Relaxed structures from a DFT study of the Al vacancy on Al-terminated CsCl-type OsAl(111)

They can include metastable forms and reference structures, such as a clean host or a free molecule. Learned potentials proposed many of the starting structures, and made any amorphous part.

A slab (53 Al and 45 Os atoms), relaxed in r2SCAN with the first 45 atoms held:
98
Lattice="-6.359 11.0141 0 -12.718 0 0 0 0 24" pbc="T T F"
Al -12.718 2.448 6.5
Al -8.479 2.448 6.5
Al -4.239 2.448 6.5
Al -14.838 6.119 6.5
Al -10.598 6.119 6.5
Al -6.359 6.119 6.5
Al -16.957 9.79 6.5
Al -12.718 9.79 6.5
Al -8.479 9.79 6.5
Os -8.479 0 7.365
Os -4.239 0 7.365
Os 0 0 7.365
Os -10.598 3.671 7.365
Os -6.359 3.671 7.365
Os -2.12 3.671 7.365
Os -12.718 7.343 7.365
Os -8.479 7.343 7.365
Os -4.239 7.343 7.365
Al -10.598 1.224 8.231
Al -6.359 1.224 8.231
Al -2.12 1.224 8.231
Al -12.718 4.895 8.231
Al -8.479 4.895 8.231
Al -4.239 4.895 8.231
Al -14.838 8.566 8.231
Al -10.598 8.566 8.231
Al -6.359 8.566 8.231
Os -12.718 2.448 9.096
Os -8.479 2.448 9.096
Os -4.239 2.448 9.096
Os -14.838 6.119 9.096
Os -10.598 6.119 9.096
Os -6.359 6.119 9.096
Os -16.957 9.79 9.096
Os -12.718 9.79 9.096
Os -8.479 9.79 9.096
Al -8.479 0 9.961
Al -4.239 0 9.961
Al 0 0 9.961
Al -10.598 3.671 9.961
Al -6.359 3.671 9.961
Al -2.12 3.671 9.961
Al -12.718 7.343 9.961
Al -8.479 7.343 9.961
Al -4.239 7.343 9.961
Os -10.597 1.204 10.828
Os -6.351 1.228 10.791
Os -2.123 1.225 10.783
Os -12.716 4.922 10.826
Os -8.479 4.896 10.772
Os -4.239 4.886 10.791
Os -14.833 8.564 10.849
Os -10.621 8.551 10.826
Os -6.341 8.575 10.828
Al -12.706 2.433 11.648
Al -8.46 9.787 11.648
Al -8.487 2.449 11.651
Al -4.23 2.442 11.681
Al -14.864 6.125 11.661
Al -10.581 6.109 11.679
Al -6.364 6.125 11.651
Al -16.949 9.786 11.748
Al -12.736 9.81 11.661
Os -14.8 3.692 12.521
Os -10.605 3.68 12.515
Os -6.372 3.679 12.513
Os -12.725 7.347 12.529
Os -8.49 7.344 12.515
Os -10.597 10.971 12.521
Os -8.455 0.027 12.63
Os 0.001 -0.001 12.613
Os -4.251 7.309 12.63
Al -2.154 1.244 13.331
Al -8.497 4.906 13.32
Al -10.591 1.242 13.424
Al -6.28 1.259 13.365
Al -4.23 4.81 13.365
Al -12.688 4.881 13.431
Al -10.571 8.547 13.431
Al -14.934 8.622 13.445
Al -6.371 8.551 13.424
Os -12.745 2.476 14.235
Os -8.447 2.512 14.228
Os -6.399 6.059 14.228
Os -8.517 9.799 14.235
Os -4.19 2.419 14.262
Os -14.74 6.185 14.301
Os -12.726 9.673 14.301
Os -10.618 6.131 14.371
Os -12.668 7.314 14.976
Al -4.317 0.003 15.082
Al -10.605 3.606 15.065
Al -6.242 3.604 15.102
Al -2.16 3.737 15.082
Al -8.425 7.381 15.065
Al -7.94 0.338 15.19
Al -0.512 0.296 15.216
Al -4.263 6.708 15.189

A slab (53 Al and 45 Os atoms), relaxed in r2SCAN with the first 45 atoms held:
98
Lattice="-6.359 11.0141 0 -12.718 0 0 0 0 24" pbc="T T F"
Al -12.718 2.448 6.5
Al -8.479 2.448 6.5
Al -4.239 2.448 6.5
Al -14.838 6.119 6.5
Al -10.598 6.119 6.5
Al -6.359 6.119 6.5
Al -16.957 9.79 6.5
Al -12.718 9.79 6.5
Al -8.479 9.79 6.5
Os -8.479 0 7.365
Os -4.239 0 7.365
Os 0 0 7.365
Os -10.598 3.671 7.365
Os -6.359 3.671 7.365
Os -2.12 3.671 7.365
Os -12.718 7.343 7.365
Os -8.479 7.343 7.365
Os -4.239 7.343 7.365
Al -10.598 1.224 8.231
Al -6.359 1.224 8.231
Al -2.12 1.224 8.231
Al -12.718 4.895 8.231
Al -8.479 4.895 8.231
Al -4.239 4.895 8.231
Al -14.838 8.566 8.231
Al -10.598 8.566 8.231
Al -6.359 8.566 8.231
Os -12.718 2.448 9.096
Os -8.479 2.448 9.096
Os -4.239 2.448 9.096
Os -14.838 6.119 9.096
Os -10.598 6.119 9.096
Os -6.359 6.119 9.096
Os -16.957 9.79 9.096
Os -12.718 9.79 9.096
Os -8.479 9.79 9.096
Al -8.479 0 9.961
Al -4.239 0 9.961
Al 0 0 9.961
Al -10.598 3.671 9.961
Al -6.359 3.671 9.961
Al -2.12 3.671 9.961
Al -12.718 7.343 9.961
Al -8.479 7.343 9.961
Al -4.239 7.343 9.961
Os -10.595 1.226 10.824
Os -6.359 1.228 10.817
Os -2.123 1.226 10.824
Os -12.718 4.891 10.82
Os -8.475 4.893 10.817
Os -4.243 4.893 10.817
Os -14.842 8.569 10.82
Os -10.594 8.569 10.82
Os -6.359 8.563 10.824
Al -14.821 6.129 11.643
Al -10.615 6.129 11.643
Al -12.718 9.771 11.643
Al -12.718 2.446 11.686
Al -8.476 2.449 11.677
Al -4.242 2.449 11.677
Al -6.359 6.116 11.677
Al -16.959 9.791 11.687
Al -8.477 9.791 11.687
Os -8.466 0.006 12.504
Os -4.253 0.007 12.504
Os 0 0 12.521
Os -10.586 3.679 12.504
Os -6.359 3.671 12.514
Os -2.132 3.68 12.504
Os -8.479 7.328 12.504
Os -4.239 7.328 12.504
Os -12.718 7.343 12.762
Al -10.599 1.224 13.411
Al -6.359 1.227 13.42
Al -2.119 1.224 13.411
Al -12.718 4.843 13.414
Al -8.476 4.894 13.42
Al -4.242 4.893 13.42
Al -14.884 8.593 13.413
Al -10.553 8.593 13.413
Al -6.359 8.567 13.412
Os -14.841 6.117 14.169
Os -10.594 6.117 14.169
Os -12.718 9.794 14.168
Os -12.718 2.446 14.276
Os -8.487 2.443 14.257
Os -4.231 2.442 14.257
Os -6.359 6.128 14.256
Os -16.959 9.791 14.276
Os -8.477 9.791 14.276
Al -14.839 3.706 15.046
Al -10.598 3.705 15.045
Al -16.928 7.325 15.046
Al -8.508 7.325 15.046
Al -14.808 10.998 15.046
Al -10.629 10.997 15.046
Al 0 0 15.064
Al -6.359 3.671 15.059

A slab (72 Al and 60 Os atoms), relaxed in r2SCAN with the first 60 atoms held:
132
Lattice="12.718 7.3427 0 -12.718 7.3427 0 0 0 24" pbc="T T F"
Al -4.239 2.448 6.5
Al 0 2.448 6.5
Al 4.239 2.448 6.5
Al -10.598 6.119 6.5
Al -6.359 6.119 6.5
Al -2.12 6.119 6.5
Al 2.12 6.119 6.5
Al 6.359 6.119 6.5
Al 10.598 6.119 6.5
Al -4.239 9.79 6.5
Al 0 9.79 6.5
Al 4.239 9.79 6.5
Os 0 0 7.365
Os -6.359 3.671 7.365
Os -2.12 3.671 7.365
Os 2.12 3.671 7.365
Os 6.359 3.671 7.365
Os -8.479 7.343 7.365
Os -4.239 7.343 7.365
Os 0 7.343 7.365
Os 4.239 7.343 7.365
Os 8.479 7.343 7.365
Os -2.12 11.014 7.365
Os 2.12 11.014 7.365
Al -2.12 1.224 8.231
Al 2.12 1.224 8.231
Al -8.479 4.895 8.231
Al -4.239 4.895 8.231
Al 0 4.895 8.231
Al 4.239 4.895 8.231
Al 8.479 4.895 8.231
Al -6.359 8.566 8.231
Al -2.12 8.566 8.231
Al 2.12 8.566 8.231
Al 6.359 8.566 8.231
Al 0 12.238 8.231
Os -4.239 2.448 9.096
Os 0 2.448 9.096
Os 4.239 2.448 9.096
Os -10.598 6.119 9.096
Os -6.359 6.119 9.096
Os -2.12 6.119 9.096
Os 2.12 6.119 9.096
Os 6.359 6.119 9.096
Os 10.598 6.119 9.096
Os -4.239 9.79 9.096
Os 0 9.79 9.096
Os 4.239 9.79 9.096
Al 0 0 9.961
Al -6.359 3.671 9.961
Al -2.12 3.671 9.961
Al 2.12 3.671 9.961
Al 6.359 3.671 9.961
Al -8.479 7.343 9.961
Al -4.239 7.343 9.961
Al 0 7.343 9.961
Al 4.239 7.343 9.961
Al 8.479 7.343 9.961
Al -2.12 11.014 9.961
Al 2.12 11.014 9.961
Os -2.12 1.224 10.824
Os 2.12 1.224 10.824
Os -8.479 4.895 10.824
Os -4.239 4.895 10.824
Os 0 4.895 10.824
Os 4.239 4.895 10.824
Os 8.479 4.895 10.824
Os -6.359 8.566 10.824
Os -2.12 8.566 10.824
Os 2.12 8.566 10.824
Os 6.359 8.566 10.824
Os 0 12.238 10.824
Al -4.239 2.448 11.676
Al 0 2.448 11.676
Al 4.239 2.448 11.676
Al -10.598 6.119 11.676
Al -6.359 6.119 11.676
Al -2.12 6.119 11.676
Al 2.12 6.119 11.676
Al 6.359 6.119 11.676
Al 10.598 6.119 11.676
Al -4.239 9.79 11.676
Al 0 9.79 11.676
Al 4.239 9.79 11.676
Os 0 0 12.514
Os -6.359 3.671 12.514
Os -2.12 3.671 12.514
Os 2.12 3.671 12.514
Os 6.359 3.671 12.514
Os -8.479 7.343 12.514
Os -4.239 7.343 12.514
Os 0 7.343 12.514
Os 4.239 7.343 12.514
Os 8.479 7.343 12.514
Os -2.12 11.014 12.514
Os 2.12 11.014 12.514
Al -2.12 1.224 13.426
Al 2.12 1.224 13.426
Al -8.479 4.895 13.426
Al -4.239 4.895 13.426
Al 0 4.895 13.426
Al 4.239 4.895 13.426
Al 8.479 4.895 13.426
Al -6.359 8.566 13.426
Al -2.12 8.566 13.426
Al 2.12 8.566 13.426
Al 6.359 8.566 13.426
Al 0 12.238 13.426
Os -4.239 2.448 14.252
Os 0 2.448 14.252
Os 4.239 2.448 14.252
Os -10.598 6.119 14.252
Os -6.359 6.119 14.252
Os -2.12 6.119 14.252
Os 2.12 6.119 14.252
Os 6.359 6.119 14.252
Os 10.598 6.119 14.252
Os -4.239 9.79 14.252
Os 0 9.79 14.252
Os 4.239 9.79 14.252
Al 0 0 15.065
Al -6.359 3.671 15.065
Al -2.12 3.671 15.065
Al 2.12 3.671 15.065
Al 6.359 3.671 15.065
Al -8.479 7.343 15.065
Al -4.239 7.343 15.065
Al 0 7.343 15.065
Al 4.239 7.343 15.065
Al 8.479 7.343 15.065
Al -2.12 11.014 15.065
Al 2.12 11.014 15.065

A slab (71 Al and 60 Os atoms), relaxed in r2SCAN with the first 60 atoms held:
131
Lattice="12.718 7.3427 0 -12.718 7.3427 0 0 0 24" pbc="T T F"
Al -4.239 2.448 6.5
Al 0 2.448 6.5
Al 4.239 2.448 6.5
Al -10.598 6.119 6.5
Al -6.359 6.119 6.5
Al -2.12 6.119 6.5
Al 2.12 6.119 6.5
Al 6.359 6.119 6.5
Al 10.598 6.119 6.5
Al -4.239 9.79 6.5
Al 0 9.79 6.5
Al 4.239 9.79 6.5
Os 0 0 7.365
Os -6.359 3.671 7.365
Os -2.12 3.671 7.365
Os 2.12 3.671 7.365
Os 6.359 3.671 7.365
Os -8.479 7.343 7.365
Os -4.239 7.343 7.365
Os 0 7.343 7.365
Os 4.239 7.343 7.365
Os 8.479 7.343 7.365
Os -2.12 11.014 7.365
Os 2.12 11.014 7.365
Al -2.12 1.224 8.231
Al 2.12 1.224 8.231
Al -8.479 4.895 8.231
Al -4.239 4.895 8.231
Al 0 4.895 8.231
Al 4.239 4.895 8.231
Al 8.479 4.895 8.231
Al -6.359 8.566 8.231
Al -2.12 8.566 8.231
Al 2.12 8.566 8.231
Al 6.359 8.566 8.231
Al 0 12.238 8.231
Os -4.239 2.448 9.096
Os 0 2.448 9.096
Os 4.239 2.448 9.096
Os -10.598 6.119 9.096
Os -6.359 6.119 9.096
Os -2.12 6.119 9.096
Os 2.12 6.119 9.096
Os 6.359 6.119 9.096
Os 10.598 6.119 9.096
Os -4.239 9.79 9.096
Os 0 9.79 9.096
Os 4.239 9.79 9.096
Al 0 0 9.961
Al -6.359 3.671 9.961
Al -2.12 3.671 9.961
Al 2.12 3.671 9.961
Al 6.359 3.671 9.961
Al -8.479 7.343 9.961
Al -4.239 7.343 9.961
Al 0 7.343 9.961
Al 4.239 7.343 9.961
Al 8.479 7.343 9.961
Al -2.12 11.014 9.961
Al 2.12 11.014 9.961
Os -2.116 1.226 10.798
Os -4.227 4.902 10.796
Os -0.002 4.893 10.804
Os 4.239 4.887 10.787
Os -10.585 8.556 10.84
Os -6.373 8.556 10.84
Os -2.124 8.569 10.798
Os 2.138 8.575 10.816
Os 6.34 8.575 10.816
Os -4.238 12.235 10.804
Os -0.012 12.245 10.796
Os 4.239 12.236 10.849
Al -4.24 2.448 11.644
Al 2.12 6.118 11.638
Al 6.358 6.118 11.638
Al 0.001 9.791 11.644
Al -0.003 2.45 11.692
Al 4.239 2.454 11.669
Al -6.351 6.101 11.655
Al -2.114 6.128 11.682
Al 10.592 6.128 11.682
Al -4.237 9.792 11.692
Al 2.111 13.444 11.655
Al 4.239 9.781 11.76
Os 0.013 0.007 12.523
Os -2.108 3.671 12.515
Os 2.113 3.659 12.526
Os -8.479 7.328 12.535
Os -4.253 7.35 12.523
Os 0.01 7.349 12.5
Os 8.468 7.349 12.5
Os -6.354 11.001 12.526
Os -2.132 11.014 12.515
Os -6.32 3.688 12.627
Os 4.239 7.295 12.639
Os 2.08 11.031 12.627
Al -2.092 1.236 13.376
Al 4.239 4.8 13.352
Al -4.141 4.95 13.381
Al -0.002 4.881 13.397
Al -2.148 8.579 13.376
Al 2.133 8.583 13.394
Al 6.345 8.583 13.394
Al 4.239 12.124 13.44
Al -4.238 12.224 13.397
Al -0.1 12.292 13.381
Al 2.057 1.262 13.459
Al -6.297 8.605 13.458
Os -4.209 2.431 14.216
Os 2.118 6.119 14.209
Os 6.36 6.119 14.209
Os -0.032 9.774 14.216
Os -0.019 2.464 14.317
Os -10.513 6.159 14.288
Os -6.445 6.16 14.288
Os -2.037 6.185 14.272
Os 10.515 6.185 14.272
Os -8.479 9.666 14.32
Os -4.222 9.806 14.317
Os -8.479 7.324 14.983
Al 2.227 3.73 15.065
Al 6.251 3.73 15.065
Al -2.225 3.777 15.072
Al -4.248 7.224 15.051
Al 0.127 7.399 15.074
Al 8.351 7.399 15.074
Al -2.015 11.12 15.072
Al 0.008 14.566 15.051
Al -5.795 3.976 15.198
Al 1.553 11.319 15.199
Al 4.239 6.585 15.304

A slab (71 Al and 60 Os atoms), relaxed in r2SCAN with the first 60 atoms held:
131
Lattice="12.718 7.3427 0 -12.718 7.3427 0 0 0 24" pbc="T T F"
Al -4.239 2.448 6.5
Al 0 2.448 6.5
Al 4.239 2.448 6.5
Al -10.598 6.119 6.5
Al -6.359 6.119 6.5
Al -2.12 6.119 6.5
Al 2.12 6.119 6.5
Al 6.359 6.119 6.5
Al 10.598 6.119 6.5
Al -4.239 9.79 6.5
Al 0 9.79 6.5
Al 4.239 9.79 6.5
Os 0 0 7.365
Os -6.359 3.671 7.365
Os -2.12 3.671 7.365
Os 2.12 3.671 7.365
Os 6.359 3.671 7.365
Os -8.479 7.343 7.365
Os -4.239 7.343 7.365
Os 0 7.343 7.365
Os 4.239 7.343 7.365
Os 8.479 7.343 7.365
Os -2.12 11.014 7.365
Os 2.12 11.014 7.365
Al -2.12 1.224 8.231
Al 2.12 1.224 8.231
Al -8.479 4.895 8.231
Al -4.239 4.895 8.231
Al 0 4.895 8.231
Al 4.239 4.895 8.231
Al 8.479 4.895 8.231
Al -6.359 8.566 8.231
Al -2.12 8.566 8.231
Al 2.12 8.566 8.231
Al 6.359 8.566 8.231
Al 0 12.238 8.231
Os -4.239 2.448 9.096
Os 0 2.448 9.096
Os 4.239 2.448 9.096
Os -10.598 6.119 9.096
Os -6.359 6.119 9.096
Os -2.12 6.119 9.096
Os 2.12 6.119 9.096
Os 6.359 6.119 9.096
Os 10.598 6.119 9.096
Os -4.239 9.79 9.096
Os 0 9.79 9.096
Os 4.239 9.79 9.096
Al 0 0 9.961
Al -6.359 3.671 9.961
Al -2.12 3.671 9.961
Al 2.12 3.671 9.961
Al 6.359 3.671 9.961
Al -8.479 7.343 9.961
Al -4.239 7.343 9.961
Al 0 7.343 9.961
Al 4.239 7.343 9.961
Al 8.479 7.343 9.961
Al -2.12 11.014 9.961
Al 2.12 11.014 9.961
Os 2.118 1.225 10.822
Os -4.235 4.893 10.813
Os 0.005 4.894 10.825
Os 4.239 4.9 10.813
Os 8.473 4.894 10.825
Os -6.357 8.567 10.822
Os -2.123 8.562 10.825
Os 2.118 8.571 10.825
Os 6.361 8.571 10.825
Os 10.602 8.562 10.825
Os -0.004 12.235 10.813
Os 4.239 12.236 10.822
Al -10.582 6.128 11.646
Al -6.376 6.128 11.646
Al -8.479 9.771 11.646
Al -4.232 2.447 11.676
Al 0.004 2.446 11.684
Al -2.116 6.113 11.676
Al 2.123 6.125 11.676
Al 6.356 6.125 11.676
Al -4.243 9.788 11.684
Al -0.007 9.79 11.676
Al 4.239 9.794 11.684
Al -2.124 13.456 11.676
Os -6.345 3.679 12.504
Os -2.114 3.668 12.517
Os 2.133 3.679 12.504
Os 6.346 3.679 12.504
Os -4.239 7.327 12.504
Os 0 7.343 12.511
Os 4.239 7.349 12.517
Os 8.479 7.343 12.511
Os -2.125 11.011 12.517
Os 2.106 11.022 12.504
Os 0 14.67 12.504
Os -8.479 7.343 12.758
Al -2.114 1.224 13.424
Al 2.079 1.248 13.415
Al -4.237 4.894 13.407
Al 0.003 4.891 13.424
Al 4.239 4.897 13.407
Al -6.318 8.59 13.415
Al -2.125 8.566 13.424
Al 2.122 8.571 13.424
Al 6.357 8.571 13.424
Al -4.242 12.233 13.424
Al -0.002 12.237 13.407
Al 4.24 12.191 13.415
Os 4.239 2.462 14.174
Os -6.347 6.112 14.174
Os 2.108 13.455 14.174
Os -4.241 2.45 14.255
Os 0.002 2.446 14.27
Os -2.122 6.119 14.255
Os 2.121 6.117 14.255
Os 6.358 6.117 14.255
Os 10.601 6.119 14.255
Os -4.241 9.789 14.27
Os 0.002 9.792 14.255
Os 4.239 9.793 14.27
Al -6.354 3.689 15.049
Al 2.138 3.666 15.049
Al 6.341 3.666 15.049
Al -4.253 7.33 15.049
Al 2.115 11.032 15.049
Al 0.014 14.673 15.049
Al -2.125 3.675 15.063
Al 0 7.343 15.054
Al 4.239 7.336 15.063
Al 8.479 7.343 15.054
Al -2.114 11.017 15.063

A slab (71 Al and 60 Os atoms), relaxed in r2SCAN with the first 60 atoms held:
131
Lattice="12.718 7.3427 0 -12.718 7.3427 0 0 0 24" pbc="T T F"
Al -4.239 2.448 6.5
Al 0 2.448 6.5
Al 4.239 2.448 6.5
Al -10.598 6.119 6.5
Al -6.359 6.119 6.5
Al -2.12 6.119 6.5
Al 2.12 6.119 6.5
Al 6.359 6.119 6.5
Al 10.598 6.119 6.5
Al -4.239 9.79 6.5
Al 0 9.79 6.5
Al 4.239 9.79 6.5
Os 0 0 7.365
Os -6.359 3.671 7.365
Os -2.12 3.671 7.365
Os 2.12 3.671 7.365
Os 6.359 3.671 7.365
Os -8.479 7.343 7.365
Os -4.239 7.343 7.365
Os 0 7.343 7.365
Os 4.239 7.343 7.365
Os 8.479 7.343 7.365
Os -2.12 11.014 7.365
Os 2.12 11.014 7.365
Al -2.12 1.224 8.231
Al 2.12 1.224 8.231
Al -8.479 4.895 8.231
Al -4.239 4.895 8.231
Al 0 4.895 8.231
Al 4.239 4.895 8.231
Al 8.479 4.895 8.231
Al -6.359 8.566 8.231
Al -2.12 8.566 8.231
Al 2.12 8.566 8.231
Al 6.359 8.566 8.231
Al 0 12.238 8.231
Os -4.239 2.448 9.096
Os 0 2.448 9.096
Os 4.239 2.448 9.096
Os -10.598 6.119 9.096
Os -6.359 6.119 9.096
Os -2.12 6.119 9.096
Os 2.12 6.119 9.096
Os 6.359 6.119 9.096
Os 10.598 6.119 9.096
Os -4.239 9.79 9.096
Os 0 9.79 9.096
Os 4.239 9.79 9.096
Al 0 0 9.961
Al -6.359 3.671 9.961
Al -2.12 3.671 9.961
Al 2.12 3.671 9.961
Al 6.359 3.671 9.961
Al -8.479 7.343 9.961
Al -4.239 7.343 9.961
Al 0 7.343 9.961
Al 4.239 7.343 9.961
Al 8.479 7.343 9.961
Al -2.12 11.014 9.961
Al 2.12 11.014 9.961
Os -8.478 4.896 10.737
Os -2.116 1.224 10.809
Os -4.234 4.9 10.826
Os -0.001 4.889 10.831
Os 4.241 4.899 10.809
Os 8.473 4.897 10.832
Os -10.599 8.563 10.824
Os -6.353 8.569 10.826
Os -2.129 8.561 10.808
Os 2.125 8.564 10.838
Os 6.355 8.568 10.823
Os 0 12.244 10.838
Al -4.244 2.455 11.642
Al -6.366 6.115 11.619
Al -8.475 9.783 11.642
Al 0 2.446 11.687
Al -10.583 6.127 11.684
Al -2.106 6.119 11.697
Al 2.115 6.109 11.671
Al 6.357 6.121 11.687
Al 10.587 6.121 11.672
Al -4.232 9.803 11.697
Al -0.016 9.782 11.658
Al 4.253 9.8 11.684
Os -2.121 3.671 12.508
Os 2.124 3.662 12.502
Os 6.357 3.671 12.508
Os -4.244 7.34 12.49
Os 0.021 7.341 12.52
Os 4.225 7.338 12.508
Os 8.472 7.353 12.502
Os -2.112 11.034 12.52
Os 2.078 10.991 12.525
Os -0.011 14.677 12.508
Os -6.306 3.69 12.704
Os -8.437 7.38 12.704
Al 4.17 12.198 13.137
Al -2.136 1.244 13.391
Al -4.221 4.949 13.442
Al -0.006 4.89 13.446
Al 4.248 4.872 13.391
Al 8.47 4.893 13.447
Al -10.632 8.534 13.421
Al -6.304 8.555 13.442
Al -2.136 8.557 13.372
Al 6.312 8.554 13.42
Al 2.165 8.599 13.483
Al 0.05 12.262 13.481
Os 4.237 2.455 14.176
Os -6.532 6.019 14.169
Os 2.156 6.106 14.244
Os 10.606 6.159 14.245
Os -0.046 9.766 14.228
Os 8.482 9.784 14.175
Os -0.01 2.419 14.271
Os -10.467 6.061 14.301
Os 6.328 6.126 14.271
Os -2.131 6.153 14.293
Os -4.217 9.764 14.292
Os 4.255 9.934 14.302
Al 2.113 3.64 15.03
Al -2.144 3.696 15.033
Al -4.404 7.248 15.014
Al 8.447 7.352 15.03
Al 4.211 7.479 15.048
Al -6.348 10.983 15.034
Al 0.103 14.595 15.048
Al 0.08 7.343 15.058
Al 1.992 10.94 15.11
Al -2.084 11.085 15.058
Al -8.452 4.911 15.618

A slab (96 Al and 80 Os atoms), relaxed in r2SCAN with the first 80 atoms held:
176
Lattice="-8.4787 14.6855 0 -16.9573 0 0 0 0 24" pbc="T T F"
Al -16.957 2.448 6.5
Al -12.718 2.448 6.5
Al -8.479 2.448 6.5
Al -4.239 2.448 6.5
Al -19.077 6.119 6.5
Al -14.838 6.119 6.5
Al -10.598 6.119 6.5
Al -6.359 6.119 6.5
Al -21.197 9.79 6.5
Al -16.957 9.79 6.5
Al -12.718 9.79 6.5
Al -8.479 9.79 6.5
Al -23.316 13.462 6.5
Al -19.077 13.462 6.5
Al -14.838 13.462 6.5
Al -10.598 13.462 6.5
Os -12.718 0 7.365
Os -8.479 0 7.365
Os -4.239 0 7.365
Os 0 0 7.365
Os -14.838 3.671 7.365
Os -10.598 3.671 7.365
Os -6.359 3.671 7.365
Os -2.12 3.671 7.365
Os -16.957 7.343 7.365
Os -12.718 7.343 7.365
Os -8.479 7.343 7.365
Os -4.239 7.343 7.365
Os -19.077 11.014 7.365
Os -14.838 11.014 7.365
Os -10.598 11.014 7.365
Os -6.359 11.014 7.365
Al -14.838 1.224 8.231
Al -10.598 1.224 8.231
Al -6.359 1.224 8.231
Al -2.12 1.224 8.231
Al -16.957 4.895 8.231
Al -12.718 4.895 8.231
Al -8.479 4.895 8.231
Al -4.239 4.895 8.231
Al -19.077 8.566 8.231
Al -14.838 8.566 8.231
Al -10.598 8.566 8.231
Al -6.359 8.566 8.231
Al -21.197 12.238 8.231
Al -16.957 12.238 8.231
Al -12.718 12.238 8.231
Al -8.479 12.238 8.231
Os -16.957 2.448 9.096
Os -12.718 2.448 9.096
Os -8.479 2.448 9.096
Os -4.239 2.448 9.096
Os -19.077 6.119 9.096
Os -14.838 6.119 9.096
Os -10.598 6.119 9.096
Os -6.359 6.119 9.096
Os -21.197 9.79 9.096
Os -16.957 9.79 9.096
Os -12.718 9.79 9.096
Os -8.479 9.79 9.096
Os -23.316 13.462 9.096
Os -19.077 13.462 9.096
Os -14.838 13.462 9.096
Os -10.598 13.462 9.096
Al -12.718 0 9.961
Al -8.479 0 9.961
Al -4.239 0 9.961
Al 0 0 9.961
Al -14.838 3.671 9.961
Al -10.598 3.671 9.961
Al -6.359 3.671 9.961
Al -2.12 3.671 9.961
Al -16.957 7.343 9.961
Al -12.718 7.343 9.961
Al -8.479 7.343 9.961
Al -4.239 7.343 9.961
Al -19.077 11.014 9.961
Al -14.838 11.014 9.961
Al -10.598 11.014 9.961
Al -6.359 11.014 9.961
Os -14.838 1.224 10.828
Os -10.598 1.224 10.828
Os -6.359 1.224 10.828
Os -2.12 1.224 10.828
Os -16.957 4.895 10.828
Os -12.718 4.895 10.828
Os -8.479 4.895 10.828
Os -4.239 4.895 10.828
Os -19.077 8.566 10.828
Os -14.838 8.566 10.828
Os -10.598 8.566 10.828
Os -6.359 8.566 10.828
Os -21.197 12.238 10.828
Os -16.957 12.238 10.828
Os -12.718 12.238 10.828
Os -8.479 12.238 10.828
Al -16.957 2.448 11.675
Al -12.718 2.448 11.675
Al -8.479 2.448 11.675
Al -4.239 2.448 11.675
Al -19.077 6.119 11.675
Al -14.838 6.119 11.675
Al -10.598 6.119 11.675
Al -6.359 6.119 11.675
Al -21.197 9.79 11.675
Al -16.957 9.79 11.675
Al -12.718 9.79 11.675
Al -8.479 9.79 11.675
Al -23.316 13.462 11.675
Al -19.077 13.462 11.675
Al -14.838 13.462 11.675
Al -10.598 13.462 11.675
Os -12.718 0 12.515
Os -8.479 0 12.515
Os -4.239 0 12.515
Os 0 0 12.515
Os -14.838 3.671 12.515
Os -10.598 3.671 12.515
Os -6.359 3.671 12.515
Os -2.12 3.671 12.515
Os -16.957 7.343 12.515
Os -12.718 7.343 12.515
Os -8.479 7.343 12.515
Os -4.239 7.343 12.515
Os -19.077 11.014 12.515
Os -14.838 11.014 12.515
Os -10.598 11.014 12.515
Os -6.359 11.014 12.515
Al -14.838 1.224 13.433
Al -10.598 1.224 13.433
Al -6.359 1.224 13.433
Al -2.12 1.224 13.433
Al -16.957 4.895 13.433
Al -12.718 4.895 13.433
Al -8.479 4.895 13.433
Al -4.239 4.895 13.433
Al -19.077 8.566 13.433
Al -14.838 8.566 13.433
Al -10.598 8.566 13.433
Al -6.359 8.566 13.433
Al -21.197 12.238 13.433
Al -16.957 12.238 13.433
Al -12.718 12.238 13.433
Al -8.479 12.238 13.433
Os -16.957 2.448 14.257
Os -12.718 2.448 14.257
Os -8.479 2.448 14.257
Os -4.239 2.448 14.257
Os -19.077 6.119 14.257
Os -14.838 6.119 14.257
Os -10.598 6.119 14.257
Os -6.359 6.119 14.257
Os -21.197 9.79 14.257
Os -16.957 9.79 14.257
Os -12.718 9.79 14.257
Os -8.479 9.79 14.257
Os -23.316 13.462 14.257
Os -19.077 13.462 14.257
Os -14.838 13.462 14.257
Os -10.598 13.462 14.257
Al -12.718 0 15.063
Al -8.479 0 15.063
Al -4.239 0 15.063
Al 0 0 15.063
Al -14.838 3.671 15.063
Al -10.598 3.671 15.063
Al -6.359 3.671 15.063
Al -2.12 3.671 15.063
Al -16.957 7.343 15.063
Al -12.718 7.343 15.063
Al -8.479 7.343 15.063
Al -4.239 7.343 15.063
Al -19.077 11.014 15.063
Al -14.838 11.014 15.063
Al -10.598 11.014 15.063
Al -6.359 11.014 15.063
